Relaxed surfaces of InTaSe2 (P-6m2)

Miller indices refer to the conventional cell with roughly a = 3.4 Å, c = 9.3 Å. A slab's termination, or an adsorbate's site, needn't be the most stable one. Unless it was free, the lattice is the bulk crystal's, which may come from another functional.

A (0001) slab (1 In, 2 Se and 1 Ta atoms), relaxed in RPBE with the first 2 atoms held:
4
Lattice="3.4899 0 0 -1.7449 3.0223 0 0 0 21.4096" pbc="T T F"
Se 0 0 6.204
Ta 0 2.015 7.866
Se 0 0 9.544
In 0 0 12.477

A (0001) slab with C added as an adsorbate (1 C, 3 In, 6 Se and 3 Ta atoms), relaxed in RPBE with the first 6 atoms held:
13
Lattice="0 6.0446 0 -5.2348 3.0223 0 0 0 21.4096" pbc="T T F"
Se 0 0 6.204
Se -1.745 3.022 6.204
Se -3.49 6.045 6.204
Ta -3.49 2.015 7.866
Ta 0 2.015 7.866
Ta -1.745 5.037 7.866
Se 0 0.003 9.544
Se -1.748 3.021 9.544
Se -3.487 6.043 9.544
In -1.795 2.985 12.671
In -5.227 3.085 12.671
In -3.442 6.017 12.67
C -0.004 4.032 13.329

A (0001) slab with C added as an adsorbate (1 C, 3 In, 6 Se and 3 Ta atoms), relaxed in RPBE with the first 6 atoms held:
13
Lattice="0 6.0446 0 -5.2348 3.0223 0 0 0 21.4096" pbc="T T F"
In 0 0 6.433
In -1.745 3.022 6.433
In -3.49 6.045 6.433
Se 0 0 9.365
Se -1.745 3.022 9.365
Se -3.49 6.045 9.365
Ta -3.49 2.015 11.042
Ta 0 2.015 11.042
Ta -1.745 5.037 11.021
Se -5.207 3.038 12.81
Se -1.745 2.99 12.81
Se -3.518 6.061 12.811
C -1.745 5.037 13.249

A (0001) slab with C added as an adsorbate (1 C, 3 In, 6 Se and 3 Ta atoms), relaxed in RPBE with the first 6 atoms held:
13
Lattice="0 6.0446 0 -5.2348 3.0223 0 0 0 21.4096" pbc="T T F"
In 0 0 6.433
In -1.745 3.022 6.433
In -3.49 6.045 6.433
Se 0 0 9.365
Se -1.745 3.022 9.365
Se -3.49 6.045 9.365
Ta -3.582 2.068 11.122
Ta -1.745 4.93 11.122
Ta -5.142 5.091 11.122
C -1.745 1.007 11.266
Se -5.178 2.989 12.901
Se -1.745 3.088 12.901
Se -3.547 6.012 12.901

A (0001) slab with O added as an adsorbate (3 In, 1 O, 6 Se and 3 Ta atoms), relaxed in RPBE with the first 6 atoms held:
13
Lattice="0 6.0446 0 -5.2348 3.0223 0 0 0 21.4096" pbc="T T F"
Se 0 0 6.204
Se -1.745 3.022 6.204
Se -3.49 6.045 6.204
Ta -3.49 2.015 7.866
Ta 0 2.015 7.866
Ta -1.745 5.037 7.866
Se -5.234 3.023 9.547
Se -1.746 3.023 9.547
Se -3.49 6.044 9.547
In -1.608 2.971 12.594
In -0.086 5.995 12.598
In -3.466 6.189 12.594
O -3.463 4.045 12.887
